Relaxed structures from a DFT study of interstitial H in amorphous In-Zn oxide (In:Zn = 1:1)

They can include metastable forms and reference structures, such as a clean host or a free molecule. Learned potentials proposed many of the starting structures, and made any amorphous part.

A periodic cell (HIn36O90Zn36, charge -1), relaxed in r2SCAN:
163
Lattice="12.7925 0 0 0 12.7925 0 0 0 12.7925" pbc="T T T"
Zn 9.094 9.702 0.104
O 2.915 3.967 0.331
O 8.461 5.944 0.446
In 12.539 0.93 0.592
O 1.785 1.356 0.608
Zn 4.806 3.382 0.707
O 11.333 6.403 0.662
In 6.58 6.851 0.723
O 11.917 3.095 0.849
In 0.14 8.062 0.768
O 7.368 8.914 0.83
O 8.632 2.689 0.87
In 5.748 12.639 0.916
O 3.776 12.05 1.011
O 10.562 0.675 1.208
O 1.375 6.48 1.223
O 7.724 0.052 1.339
O 1.413 10.2 1.263
Zn 12.453 4.995 1.498
In 3.407 9.874 1.904
O 9.48 10.167 1.931
Zn 9.679 6.147 1.993
Zn 7.391 1.915 2.227
In 10.342 2.682 2.217
Zn 2.378 3.592 2.229
In 2.469 0.223 2.313
O 5.83 3.066 2.411
O 0.431 12.627 2.415
O 12.206 8.72 2.544
In 9.517 12.17 2.494
O 5.821 6.886 2.607
O 0.808 4.49 2.929
In 7.565 9.45 2.876
O 10.345 4.651 2.999
Zn 2.211 6.374 3.038
O 8.924 7.609 2.999
Zn 10.431 8.84 3.047
O 5.406 9.95 2.957
In 0.278 10.543 3.021
O 3.063 8.16 3.133
O 5.737 0.228 3.222
O 2.845 1.996 3.283
O 3.617 4.867 3.313
O 8.877 1.348 3.397
In 5.837 5.027 3.617
O 2.905 11.397 3.685
O 11.246 11.673 3.803
In 4.798 1.955 3.983
O 11.579 2.134 3.975
H 7.585 4.923 3.999
Zn 12.446 0.442 4.109
O 8.324 11.261 4.059
In 4.901 8.15 4.161
Zn 4.834 11.427 4.189
Zn 0.068 3.586 4.427
Zn 7.187 12.697 4.564
O 7.068 8.6 4.842
Zn 10.037 4.89 4.889
O 0.815 9.745 4.921
Zn 9.851 1.758 4.98
Zn 8.786 7.609 4.973
O 10.249 9.104 5.011
O 5.348 3.532 5.234
O 1.724 6.29 5.16
O 4.936 6.349 5.305
In 3.261 4.771 5.405
In 10.029 11.163 5.436
O 0.913 0.093 5.631
O 4.062 0.693 5.55
O 1.654 3.338 5.673
O 3.745 9.409 5.74
Zn 2.327 1.511 5.751
O 9.118 3.341 5.824
In 2.274 11.167 5.764
O 5.96 11.395 5.805
O 11.791 4.361 5.918
Zn 11.983 9.121 5.878
O 9.602 6.344 6.03
In 1.955 8.159 6.029
O 7.26 1.066 6.113
O 10.326 0.442 6.324
Zn 0.278 5.727 6.42
In 7.046 3.19 6.5
In 7.064 9.785 6.546
O 12.481 7.544 6.903
O 11.609 10.845 6.939
Zn 12.235 0.128 7.036
O 8.62 11.04 7.041
In 5.382 0.173 7.139
In 5.424 6.264 7.315
In 10.597 3.253 7.37
O 3.791 4.729 7.448
O 1.741 9.873 7.485
In 8.588 0.324 7.65
Zn 0.959 3.156 7.569
O 7.106 4.974 7.57
O 3.17 7.441 7.672
O 5.987 8.448 7.73
O 3.74 11.687 7.748
O 2.409 1.789 7.799
In 10.588 6.951 7.762
O 5.734 2.223 7.997
In 3.885 9.459 7.954
O 12.178 2.052 8.067
O 9.487 8.644 8.173
O 0.946 5.026 8.262
Zn 10.156 10.487 8.319
Zn 0.218 10.465 8.426
O 8.905 2.392 8.478
O 10.403 4.947 8.537
In 3.898 2.963 8.601
O 0.55 12.407 8.677
O 6.797 12.644 8.84
In 2.591 0.057 9.078
In 2.814 5.934 9.072
In 8.369 4.759 9.257
O 5.105 6.259 9.413
O 9.66 12.301 9.368
Zn 12.391 5.298 9.659
O 11.598 10.225 9.703
In 6.267 7.962 9.853
In 12.618 1.019 10.033
O 4.247 1.165 10.018
O 11.364 6.891 9.96
Zn 9.039 8.531 10.009
O 4.386 9.302 9.964
Zn 9.514 1.517 10.087
In 6.278 1.659 10.06
O 8.163 6.686 10.162
O 3.479 4.157 10.258
O 7.464 9.597 10.437
O 6.868 3.703 10.463
O 1.69 1.69 10.577
Zn 11.895 8.582 10.646
In 7.726 11.665 10.554
Zn 5.265 4.958 10.853
O 2.474 6.73 10.993
Zn 10.92 11.497 11.029
O 2.576 11.791 11.014
O 7.933 1.026 11.149
O 11.062 1.742 11.131
O 0.213 4.372 11.208
O 9.641 4.385 11.22
Zn 4.194 10.814 11.207
Zn 1.913 3.458 11.353
Zn 3.67 8.078 11.479
In 9.98 6.436 11.718
O 10.06 8.541 11.698
Zn 11.348 3.557 11.819
O 5.634 7.595 11.832
O 0.499 9.032 11.807
O 12.557 12.284 11.786
O 5.96 11.485 11.871
In 3.211 0.843 11.975
O 9.287 11.473 12.019
Zn 1.134 10.846 12.156
In 7.852 4.055 12.38
Zn 6.054 9.552 12.414
Zn 2.307 5.717 12.565
O 5.061 1.61 12.683
O 5.881 4.856 12.732
O 4.023 9.485 12.743
Zn 8.994 0.699 12.761

A periodic cell (HIn36O90Zn36, charge -1), relaxed in HSE06:
163
Lattice="12.7925 0 0 0 12.7925 0 0 0 12.7925" pbc="T T T"
Zn 9.056 9.698 0.09
O 2.912 3.973 0.33
O 8.444 5.944 0.447
In 12.524 0.915 0.601
O 1.771 1.284 0.567
Zn 4.8 3.391 0.705
O 11.307 6.388 0.683
In 6.561 6.826 0.702
In 0.052 8.007 0.775
O 7.342 8.891 0.828
O 8.623 2.686 0.869
O 11.906 3.06 0.867
In 5.739 12.629 0.925
O 3.794 12.014 1.051
O 10.545 0.653 1.197
O 1.346 6.502 1.236
O 1.429 10.297 1.291
O 7.702 0.051 1.352
Zn 12.357 4.964 1.608
In 3.39 9.879 1.903
O 9.43 10.185 1.92
Zn 9.628 6.136 2.01
Zn 7.381 1.925 2.227
In 10.327 2.656 2.216
Zn 2.368 3.606 2.225
In 2.456 0.209 2.294
O 5.822 3.079 2.417
O 0.419 12.655 2.432
O 12.172 8.774 2.503
In 9.501 12.175 2.502
O 5.811 6.861 2.582
In 7.558 9.449 2.865
O 5.409 9.941 2.945
O 0.802 4.484 2.958
O 10.376 4.642 2.98
Zn 2.237 6.383 3.006
O 8.921 7.631 2.989
Zn 10.409 8.885 3.045
In 0.256 10.563 3.006
O 3.077 8.173 3.13
O 5.739 0.245 3.234
O 2.859 1.984 3.231
O 3.611 4.873 3.324
O 8.886 1.361 3.388
In 5.836 5.021 3.611
O 2.907 11.423 3.705
O 11.234 11.67 3.792
In 4.782 1.962 3.972
O 11.568 2.142 3.985
H 7.585 4.925 3.971
Zn 12.429 0.446 4.119
In 4.915 8.142 4.126
O 8.331 11.267 4.066
Zn 4.834 11.43 4.17
Zn 0.076 3.574 4.464
Zn 7.182 12.697 4.568
O 7.069 8.612 4.832
Zn 10.075 4.87 4.899
O 0.81 9.724 4.888
Zn 9.844 1.754 4.993
Zn 8.797 7.625 4.959
O 10.261 9.119 5.005
O 5.366 3.53 5.213
O 1.735 6.299 5.182
O 4.941 6.366 5.286
In 3.262 4.782 5.398
In 10.034 11.159 5.436
O 0.913 0.089 5.637
O 4.082 0.74 5.57
O 1.676 3.337 5.691
O 3.748 9.425 5.724
In 2.233 11.146 5.726
Zn 2.332 1.499 5.794
O 9.132 3.339 5.838
O 5.955 11.405 5.796
Zn 11.99 9.1 5.881
O 11.815 4.354 5.979
O 9.649 6.364 5.983
In 1.998 8.166 6.001
O 7.282 1.061 6.119
O 10.327 0.409 6.307
In 7.054 3.186 6.47
Zn 0.301 5.739 6.455
In 7.044 9.801 6.521
O 12.473 7.537 6.93
O 11.619 10.836 6.932
Zn 12.234 0.138 7.044
O 8.622 11.01 7.035
In 5.395 0.174 7.128
In 5.433 6.297 7.284
In 10.576 3.272 7.422
O 3.817 4.741 7.425
O 1.754 9.884 7.449
O 7.07 4.976 7.526
In 8.606 0.297 7.646
Zn 0.948 3.167 7.58
O 3.197 7.46 7.652
O 5.988 8.472 7.719
O 2.42 1.809 7.825
In 10.597 6.911 7.755
O 3.783 11.697 7.79
In 3.885 9.482 7.934
O 5.747 2.227 7.972
O 12.171 2.058 8.066
O 9.549 8.605 8.204
O 0.993 5.036 8.314
Zn 10.174 10.459 8.309
Zn 0.231 10.485 8.408
O 8.922 2.314 8.462
O 10.226 4.976 8.496
In 3.927 2.974 8.571
O 0.587 12.419 8.673
O 6.809 12.638 8.827
In 2.891 5.945 9.048
In 2.628 0.077 9.083
In 8.286 4.831 9.231
O 5.134 6.265 9.388
O 9.664 12.276 9.369
O 11.624 10.225 9.7
Zn 12.7 5.486 9.849
In 6.219 7.999 9.859
O 4.35 9.278 9.949
In 12.65 0.998 10.033
O 4.289 1.188 10.027
In 6.324 1.665 9.992
O 11.412 6.85 10.007
Zn 9.004 8.503 10.008
Zn 9.541 1.495 10.094
O 3.532 4.154 10.226
O 8.111 6.694 10.197
O 6.91 3.7 10.443
O 7.452 9.603 10.382
O 1.716 1.672 10.566
In 7.699 11.655 10.553
Zn 11.865 8.595 10.656
Zn 5.29 4.957 10.844
O 2.414 6.708 10.94
Zn 10.894 11.496 11.005
O 2.581 11.793 11.011
O 7.931 1.015 11.132
O 11.123 1.814 11.07
Zn 4.176 10.779 11.2
O 9.696 4.401 11.267
Zn 2.032 3.388 11.366
O 0.382 4.475 11.395
Zn 3.623 8.036 11.482
In 9.973 6.429 11.728
O 10.038 8.52 11.697
Zn 11.426 3.595 11.83
O 5.595 7.581 11.833
O 12.527 12.294 11.777
O 0.444 9.03 11.87
O 5.944 11.451 11.887
In 3.232 0.805 11.976
O 9.258 11.46 12.001
Zn 1.104 10.85 12.181
In 7.892 4.054 12.365
Zn 2.025 5.65 12.489
Zn 5.984 9.53 12.474
O 5.02 1.584 12.744
O 5.918 4.828 12.708
O 3.97 9.457 12.741
Zn 8.956 0.68 12.769

A periodic cell (HIn36O90Zn36, charge +1), relaxed in r2SCAN:
163
Lattice="12.7925 0 0 0 12.7925 0 0 0 12.7925" pbc="T T T"
Zn 9.1 9.695 0.107
O 2.92 3.995 0.326
O 8.474 5.915 0.431
In 12.543 0.947 0.608
O 1.794 1.405 0.66
Zn 4.791 3.37 0.651
O 11.318 6.407 0.662
In 6.612 6.827 0.672
O 11.889 3.102 0.844
In 0.115 8.085 0.765
O 7.36 8.894 0.829
O 8.61 2.653 0.892
In 5.743 12.61 0.925
O 3.754 12.047 1.025
O 10.564 0.675 1.231
O 1.362 6.5 1.178
O 1.395 10.178 1.282
Zn 12.495 4.985 1.377
O 7.73 12.78 1.353
In 3.38 9.902 1.929
O 9.529 10.127 1.942
Zn 9.71 6.127 1.951
Zn 7.387 1.858 2.237
In 10.326 2.688 2.228
Zn 2.292 3.501 2.164
In 2.475 0.232 2.355
O 5.839 3.091 2.385
O 0.433 12.634 2.433
In 9.546 12.149 2.507
O 12.222 8.687 2.575
O 6.032 6.739 2.664
In 7.604 9.508 2.845
O 0.76 4.487 2.892
O 5.414 9.907 2.904
Zn 2.065 6.297 3
O 8.89 7.586 2.988
Zn 10.437 8.734 3.033
In 0.233 10.552 3.015
O 10.148 4.627 3.05
O 5.778 0.214 3.235
O 2.88 2.006 3.31
O 3.46 4.83 3.334
O 3.032 8.113 3.301
O 8.85 1.289 3.443
In 5.552 4.937 3.497
O 2.969 11.415 3.704
O 11.262 11.655 3.826
In 4.837 1.921 4.009
O 11.565 2.165 3.985
Zn 12.443 0.473 4.117
In 5 8.124 4.095
O 8.38 11.2 4.088
Zn 4.884 11.368 4.209
Zn 0.032 3.641 4.449
Zn 7.266 12.7 4.566
Zn 8.305 7.228 4.795
O 7.018 8.614 4.825
Zn 10.139 4.952 4.944
O 0.92 9.797 4.878
Zn 9.842 1.791 5.001
O 10.547 9.058 5.03
O 5.596 3.551 5.103
O 1.605 6.305 5.136
O 4.931 6.317 5.217
In 3.119 4.815 5.427
H 10.243 8.199 5.424
In 10.093 11.161 5.477
O 0.918 0.131 5.632
O 4.074 0.761 5.603
In 2.252 8.208 5.567
O 1.593 3.355 5.693
O 3.902 9.521 5.698
Zn 2.321 1.554 5.779
O 9.135 3.41 5.811
O 9.671 6.608 5.838
In 2.321 11.26 5.805
O 6.024 11.415 5.795
O 11.799 4.44 5.981
O 7.297 1.053 6.134
Zn 12.306 9.207 6.104
O 10.347 0.449 6.32
Zn 0.247 5.865 6.535
In 7.109 3.162 6.557
In 7.07 9.792 6.578
O 11.642 10.879 6.97
O 8.664 11.015 7.029
In 5.412 0.168 7.144
Zn 12.25 0.174 7.05
O 12.322 7.563 7.069
In 5.397 6.291 7.256
In 10.575 3.288 7.416
O 3.815 4.704 7.384
O 1.737 9.868 7.42
O 7.091 5.037 7.485
O 3.249 7.412 7.467
Zn 0.931 3.197 7.606
In 8.617 0.301 7.665
O 5.992 8.445 7.723
O 3.726 11.703 7.723
O 2.385 1.83 7.824
In 10.479 6.961 7.832
In 3.829 9.438 7.926
O 5.742 2.23 7.997
O 12.162 2.087 8.091
O 9.417 8.675 8.22
O 0.983 5.071 8.316
O 10.137 5.013 8.43
Zn 10.185 10.485 8.357
O 8.882 2.36 8.455
Zn 0.293 10.486 8.485
In 3.908 2.97 8.601
O 0.575 12.429 8.675
O 6.802 12.626 8.845
In 2.88 5.984 8.998
In 2.611 0.086 9.088
In 8.239 4.813 9.258
O 5.093 6.245 9.377
O 9.665 12.288 9.394
O 11.636 10.239 9.715
Zn 12.731 5.534 9.877
In 6.202 7.97 9.853
O 4.317 9.265 9.946
In 12.616 1.002 10.043
O 4.245 1.18 10.035
O 11.38 6.842 10.01
In 6.281 1.645 10.055
Zn 9.509 1.552 10.1
Zn 8.959 8.558 10.055
O 3.482 4.184 10.236
O 8.101 6.711 10.203
O 6.841 3.701 10.46
O 7.383 9.6 10.498
O 1.684 1.67 10.616
Zn 11.86 8.586 10.646
In 7.711 11.667 10.579
Zn 5.242 4.972 10.868
O 2.383 6.755 10.897
Zn 10.915 11.504 11.039
O 2.569 11.781 11.019
O 11.081 1.792 11.111
O 7.935 1.033 11.161
O 9.65 4.366 11.211
Zn 4.173 10.776 11.203
Zn 1.992 3.404 11.366
O 0.346 4.493 11.422
Zn 3.592 8.061 11.503
In 9.964 6.417 11.694
O 10.044 8.531 11.691
Zn 11.387 3.596 11.792
O 5.567 7.562 11.84
O 0.481 9.036 11.803
O 12.55 12.296 11.806
O 5.923 11.477 11.881
In 3.204 0.802 12.015
O 9.281 11.462 12.033
Zn 1.119 10.842 12.153
In 7.869 4.015 12.372
Zn 2.139 5.682 12.448
Zn 6.036 9.534 12.41
O 5.054 1.585 12.71
O 5.898 4.842 12.733
Zn 8.988 0.681 12.781
O 3.991 9.456 12.771

A periodic cell (HIn36O90Zn36, charge +1), relaxed in HSE06:
163
Lattice="12.7925 0 0 0 12.7925 0 0 0 12.7925" pbc="T T T"
Zn 9.078 9.7 0.104
O 2.918 3.99 0.321
O 8.47 5.921 0.428
In 12.537 0.922 0.637
Zn 4.797 3.373 0.644
O 1.782 1.344 0.652
O 11.318 6.398 0.678
In 6.61 6.817 0.656
In 0.086 8.059 0.776
O 7.343 8.883 0.839
O 8.611 2.66 0.877
O 11.882 3.075 0.853
In 5.735 12.607 0.923
O 3.775 12.006 1.077
O 10.556 0.662 1.232
O 1.361 6.514 1.187
O 1.419 10.203 1.308
Zn 12.466 4.962 1.412
O 7.71 12.79 1.361
In 3.394 9.904 1.918
O 9.496 10.149 1.939
Zn 9.691 6.121 1.962
Zn 7.387 1.873 2.227
In 10.317 2.676 2.229
Zn 2.298 3.502 2.168
In 2.478 0.216 2.355
O 5.838 3.106 2.38
O 12.204 8.725 2.548
In 9.537 12.159 2.517
O 0.439 12.628 2.455
O 6.021 6.713 2.639
In 7.601 9.515 2.839
O 0.764 4.483 2.901
O 5.413 9.896 2.907
Zn 2.073 6.292 2.996
O 8.899 7.602 2.985
Zn 10.428 8.781 3.04
In 0.247 10.551 3.022
O 10.156 4.616 3.05
O 5.776 0.227 3.245
O 2.907 1.994 3.269
O 3.055 8.116 3.303
O 8.863 1.307 3.428
O 3.463 4.829 3.358
In 5.548 4.932 3.499
O 2.958 11.434 3.743
O 11.256 11.639 3.825
In 4.839 1.934 4
O 11.565 2.158 3.983
Zn 12.434 0.46 4.131
In 5.022 8.106 4.065
O 8.383 11.205 4.087
Zn 4.875 11.374 4.195
Zn 0.032 3.629 4.461
Zn 7.254 12.696 4.566
Zn 8.326 7.253 4.791
O 7.019 8.623 4.813
O 0.926 9.773 4.876
Zn 9.842 1.785 5.004
Zn 10.151 4.943 4.957
O 10.556 9.058 5.036
O 5.649 3.548 5.074
O 1.614 6.317 5.142
O 4.941 6.329 5.21
In 3.103 4.825 5.43
H 10.264 8.197 5.424
In 2.287 8.208 5.529
In 10.096 11.154 5.479
O 4.099 0.832 5.622
O 0.919 0.124 5.651
O 1.605 3.352 5.695
O 3.894 9.529 5.712
Zn 2.323 1.544 5.814
O 9.149 3.402 5.827
O 9.678 6.611 5.837
In 2.298 11.243 5.814
O 6.008 11.425 5.79
O 11.808 4.436 6.004
O 7.308 1.05 6.135
Zn 12.315 9.205 6.118
O 10.343 0.426 6.31
In 7.122 3.157 6.542
Zn 0.254 5.876 6.546
In 7.038 9.805 6.556
O 11.641 10.876 6.975
O 8.653 10.989 7.007
In 5.411 0.174 7.132
Zn 12.247 0.184 7.066
O 12.307 7.558 7.079
In 5.397 6.301 7.241
In 10.565 3.296 7.44
O 3.826 4.71 7.363
O 1.73 9.886 7.429
O 7.072 5.028 7.471
O 3.248 7.417 7.462
In 8.615 0.276 7.649
Zn 0.924 3.21 7.606
O 5.998 8.451 7.711
O 3.72 11.725 7.719
O 2.387 1.85 7.847
In 10.478 6.958 7.832
In 3.804 9.439 7.92
O 5.75 2.239 7.978
O 12.155 2.099 8.094
O 1.002 5.084 8.327
O 9.445 8.661 8.257
O 8.895 2.317 8.436
O 10.092 5.023 8.421
Zn 10.187 10.473 8.356
Zn 0.29 10.52 8.499
In 3.926 2.979 8.578
O 0.591 12.455 8.694
O 6.797 12.622 8.826
In 2.899 5.987 8.985
In 2.631 0.105 9.092
In 8.206 4.855 9.239
O 5.101 6.256 9.355
O 9.633 12.259 9.382
O 11.638 10.248 9.729
In 6.185 7.986 9.839
Zn 12.773 5.566 9.903
O 4.308 9.269 9.928
O 4.271 1.201 10.031
In 6.307 1.651 10
O 11.386 6.835 10.032
In 12.643 1.014 10.06
Zn 9.508 1.512 10.083
Zn 8.938 8.537 10.073
O 3.506 4.187 10.204
O 8.068 6.712 10.206
O 6.872 3.699 10.442
O 7.367 9.601 10.489
O 1.705 1.672 10.619
In 7.691 11.663 10.57
Zn 11.84 8.596 10.658
Zn 5.263 4.973 10.845
O 2.386 6.737 10.884
Zn 10.903 11.512 11.042
O 2.579 11.796 11.024
O 7.919 1.02 11.143
O 11.086 1.794 11.072
O 9.673 4.387 11.233
Zn 4.166 10.768 11.209
Zn 2.022 3.413 11.342
O 0.367 4.493 11.434
Zn 3.599 8.048 11.485
In 9.98 6.414 11.709
O 10.028 8.514 11.707
Zn 11.398 3.579 11.798
O 5.571 7.553 11.827
O 0.446 9.039 11.845
O 12.54 12.306 11.817
O 5.92 11.467 11.889
In 3.199 0.804 12.011
O 9.258 11.46 12.018
Zn 1.106 10.846 12.18
In 7.891 4.025 12.357
Zn 2.09 5.673 12.448
Zn 6.03 9.522 12.407
O 5.92 4.83 12.708
Zn 8.961 0.672 12.783
O 5.006 1.562 12.754
O 3.988 9.439 12.765

A periodic cell (HIn36O90Zn36, charge +1), relaxed in r2SCAN:
163
Lattice="12.7925 0 0 0 12.7925 0 0 0 12.7925" pbc="T T T"
Zn 9.103 9.685 0.096
O 2.944 3.983 0.355
O 8.478 5.933 0.408
In 12.557 0.931 0.588
O 1.808 1.404 0.646
O 11.342 6.404 0.648
Zn 4.814 3.346 0.654
In 6.613 6.821 0.671
O 8.607 2.61 0.837
O 11.897 3.087 0.838
In 0.139 8.089 0.768
O 7.372 8.88 0.839
In 5.744 12.592 0.935
O 3.757 12.035 1.03
O 10.577 0.662 1.2
Zn 12.584 4.972 1.246
O 1.413 6.516 1.162
O 1.409 10.195 1.284
O 7.724 12.786 1.351
Zn 9.736 6.188 1.92
O 9.546 10.142 1.914
In 3.385 9.87 1.953
Zn 7.393 1.86 2.218
In 10.32 2.658 2.189
Zn 2.307 3.505 2.195
In 2.492 0.227 2.355
O 5.843 3.077 2.394
O 0.449 12.663 2.426
In 9.538 12.153 2.486
O 5.987 6.728 2.636
O 12.279 8.688 2.587
O 0.756 4.526 2.859
In 7.652 9.448 2.87
O 5.433 9.87 2.929
O 9.876 4.565 2.951
Zn 2.095 6.305 2.997
O 8.979 7.599 3.007
Zn 10.497 8.816 3.041
In 0.242 10.583 3.018
O 5.742 0.184 3.239
O 2.867 1.999 3.334
O 3.063 8.101 3.327
O 8.884 1.325 3.399
O 3.466 4.816 3.352
In 5.569 4.934 3.504
O 2.945 11.398 3.718
O 11.266 11.721 3.803
In 4.839 1.906 4.017
O 11.571 2.235 4.007
O 8.361 11.228 4.049
Zn 12.444 0.524 4.095
In 5.074 8.099 4.127
Zn 4.862 11.306 4.234
Zn 0.039 3.707 4.425
Zn 7.209 12.655 4.575
Zn 9.472 4.837 4.727
O 7.152 8.579 4.857
O 0.862 9.784 4.889
Zn 9.854 1.725 4.982
Zn 8.936 7.684 4.998
O 10.364 9.103 5.009
O 5.603 3.54 5.106
O 1.64 6.311 5.16
O 4.939 6.293 5.229
In 3.144 4.811 5.443
In 10.075 11.147 5.435
In 2.252 8.244 5.536
O 0.907 0.147 5.619
O 4.06 0.78 5.623
O 1.549 3.387 5.715
O 3.935 9.505 5.69
Zn 2.303 1.576 5.768
O 9.098 3.31 5.839
In 2.276 11.261 5.813
O 6.011 11.392 5.81
H 11.199 5.295 5.873
O 9.747 6.272 5.91
Zn 12.103 9.098 5.945
O 11.862 4.576 6.042
O 7.266 1.024 6.133
O 10.334 0.433 6.328
In 7.056 3.109 6.606
In 7.078 9.765 6.578
Zn 0.474 5.959 6.702
O 11.642 10.844 6.932
Zn 12.232 0.13 7.025
O 8.658 11.005 7.032
O 12.332 7.575 7.088
In 5.39 0.142 7.155
In 5.431 6.276 7.256
In 10.527 3.251 7.439
O 3.831 4.678 7.402
O 1.77 9.85 7.4
O 7.096 4.989 7.504
O 3.249 7.388 7.473
Zn 0.943 3.182 7.649
In 8.594 0.266 7.662
O 5.989 8.424 7.732
O 3.714 11.691 7.725
O 2.374 1.816 7.826
In 10.508 6.918 7.848
In 3.839 9.417 7.916
O 12.15 2.094 8.046
O 5.713 2.196 8.027
O 9.407 8.62 8.177
Zn 10.185 10.441 8.303
O 1.025 5.051 8.396
Zn 0.263 10.432 8.393
O 8.844 2.331 8.457
O 10.167 4.965 8.479
In 3.886 2.949 8.634
O 0.559 12.4 8.651
O 6.784 12.602 8.851
In 2.938 5.979 9.026
In 2.591 0.057 9.084
In 8.246 4.793 9.271
O 5.122 6.219 9.385
O 9.671 12.279 9.383
O 11.625 10.214 9.672
In 6.205 7.963 9.863
O 4.314 9.254 9.946
In 12.607 0.971 10.021
O 4.224 1.155 10.042
Zn 12.79 5.551 9.973
O 11.41 6.833 10.011
Zn 8.969 8.546 10.022
Zn 9.495 1.504 10.092
In 6.262 1.618 10.083
O 8.111 6.698 10.194
O 3.486 4.167 10.273
O 6.846 3.677 10.471
O 7.399 9.583 10.479
O 1.663 1.672 10.607
Zn 11.868 8.59 10.642
In 7.708 11.643 10.572
Zn 5.264 4.943 10.874
O 2.388 6.749 10.909
Zn 10.909 11.479 11.002
O 2.57 11.768 11.018
O 11.08 1.792 11.069
O 7.923 0.995 11.151
O 9.653 4.367 11.217
Zn 4.178 10.766 11.202
Zn 1.979 3.383 11.416
O 0.347 4.49 11.511
Zn 3.589 8.072 11.507
In 9.97 6.419 11.681
O 10.047 8.53 11.665
Zn 11.368 3.574 11.785
O 5.563 7.564 11.844
O 0.489 9.034 11.801
O 12.545 12.282 11.784
O 5.925 11.453 11.888
In 3.209 0.787 12.007
O 9.285 11.451 12.017
Zn 1.126 10.839 12.151
In 7.878 4.022 12.379
Zn 6.027 9.525 12.447
Zn 2.259 5.686 12.475
O 5.068 1.568 12.695
O 5.903 4.833 12.741
Zn 8.983 0.66 12.764
O 3.987 9.452 12.785

A periodic cell (HIn36O90Zn36, charge +1), relaxed in HSE06:
163
Lattice="12.7925 0 0 0 12.7925 0 0 0 12.7925" pbc="T T T"
Zn 9.078 9.688 0.094
O 2.936 3.977 0.347
O 8.47 5.936 0.405
In 12.554 0.904 0.623
O 1.801 1.33 0.636
Zn 4.815 3.349 0.651
O 11.338 6.392 0.664
In 6.606 6.811 0.656
O 8.606 2.615 0.823
O 11.892 3.058 0.843
In 0.1 8.056 0.775
O 7.353 8.866 0.849
In 5.736 12.585 0.937
O 3.787 11.974 1.103
O 10.568 0.65 1.202
O 1.403 6.525 1.17
Zn 12.559 4.948 1.276
O 1.438 10.231 1.312
O 7.705 0.002 1.359
Zn 9.708 6.177 1.932
In 3.403 9.869 1.936
O 9.509 10.162 1.912
Zn 7.391 1.875 2.21
In 10.311 2.646 2.185
Zn 2.313 3.508 2.201
In 2.499 0.208 2.357
O 5.842 3.096 2.386
In 9.527 12.161 2.496
O 0.457 12.66 2.453
O 5.979 6.707 2.617
O 12.26 8.73 2.556
O 0.76 4.519 2.867
In 7.652 9.447 2.868
O 5.433 9.858 2.933
O 9.889 4.55 2.953
Zn 2.105 6.304 2.99
O 8.989 7.615 3.007
Zn 10.487 8.862 3.042
In 0.257 10.585 3.022
O 5.743 0.203 3.251
O 2.897 1.988 3.291
O 3.084 8.106 3.318
O 8.89 1.337 3.389
O 3.47 4.816 3.375
In 5.566 4.934 3.506
O 2.936 11.426 3.777
O 11.26 11.708 3.798
In 4.845 1.926 4.007
O 11.569 2.229 4.003
Zn 12.436 0.513 4.111
In 5.09 8.088 4.107
O 8.363 11.232 4.052
Zn 4.856 11.315 4.214
Zn 0.033 3.701 4.437
Zn 7.203 12.656 4.574
Zn 9.503 4.823 4.739
O 7.154 8.584 4.847
O 0.868 9.765 4.885
Zn 9.855 1.722 4.984
Zn 8.957 7.694 4.992
O 10.374 9.115 5.01
O 5.677 3.54 5.071
O 1.645 6.33 5.163
O 4.943 6.303 5.223
In 3.125 4.832 5.446
In 10.077 11.144 5.435
In 2.28 8.25 5.495
O 0.906 0.148 5.641
O 4.092 0.877 5.649
O 1.558 3.392 5.715
O 3.941 9.491 5.7
Zn 2.305 1.572 5.802
In 2.248 11.251 5.825
O 5.994 11.402 5.803
O 9.119 3.304 5.857
H 11.203 5.304 5.9
O 9.758 6.276 5.907
Zn 12.107 9.098 5.956
O 7.279 1.019 6.138
O 11.862 4.586 6.06
O 10.329 0.41 6.317
In 7.073 3.104 6.592
In 7.045 9.777 6.55
Zn 0.477 5.978 6.71
O 11.642 10.845 6.939
Zn 12.226 0.143 7.044
O 8.646 10.978 7.012
In 5.391 0.15 7.138
O 12.316 7.573 7.101
In 5.435 6.283 7.241
O 3.843 4.682 7.379
O 1.77 9.87 7.406
In 10.513 3.251 7.472
O 7.081 4.981 7.493
O 3.245 7.388 7.473
In 8.591 0.238 7.646
Zn 0.934 3.197 7.648
O 5.996 8.427 7.718
O 3.708 11.715 7.712
O 2.373 1.838 7.85
In 10.508 6.912 7.852
In 3.821 9.411 7.905
O 12.141 2.106 8.046
O 5.723 2.208 8.008
O 9.435 8.605 8.214
Zn 10.186 10.428 8.301
O 8.85 2.284 8.442
O 1.043 5.067 8.4
Zn 0.261 10.462 8.404
O 10.123 4.971 8.475
In 3.904 2.957 8.607
O 0.575 12.425 8.67
O 6.778 12.596 8.832
In 2.955 5.978 9.013
In 2.613 0.076 9.084
In 8.214 4.834 9.258
O 5.131 6.229 9.363
O 9.637 12.246 9.372
O 11.629 10.221 9.686
In 6.191 7.977 9.847
O 4.31 9.258 9.924
In 12.636 0.973 10.048
O 4.252 1.178 10.037
In 6.294 1.624 10.018
Zn 0.035 5.582 9.991
O 11.414 6.826 10.032
Zn 8.95 8.526 10.043
Zn 9.493 1.459 10.077
O 3.508 4.169 10.239
O 8.082 6.699 10.201
O 6.874 3.674 10.454
O 7.385 9.583 10.472
O 1.685 1.673 10.608
In 7.686 11.638 10.565
Zn 11.851 8.598 10.654
Zn 5.282 4.942 10.851
O 2.392 6.728 10.894
O 11.085 1.794 11.025
Zn 10.898 11.481 11.007
O 2.582 11.786 11.023
O 7.906 0.982 11.134
O 9.673 4.386 11.238
Zn 4.174 10.757 11.205
Zn 2.003 3.396 11.384
O 0.365 4.49 11.514
Zn 3.599 8.058 11.481
In 9.981 6.415 11.696
O 10.034 8.513 11.685
Zn 11.378 3.555 11.786
O 5.568 7.552 11.829
O 0.453 9.038 11.846
O 12.535 12.29 11.797
O 5.922 11.442 11.896
In 3.206 0.795 11.994
O 9.261 11.448 12.004
Zn 1.118 10.842 12.181
In 7.896 4.03 12.366
Zn 6.021 9.511 12.444
Zn 2.209 5.679 12.475
O 5.921 4.82 12.716
Zn 8.955 0.649 12.768
O 5.013 1.54 12.752
O 3.983 9.431 12.772
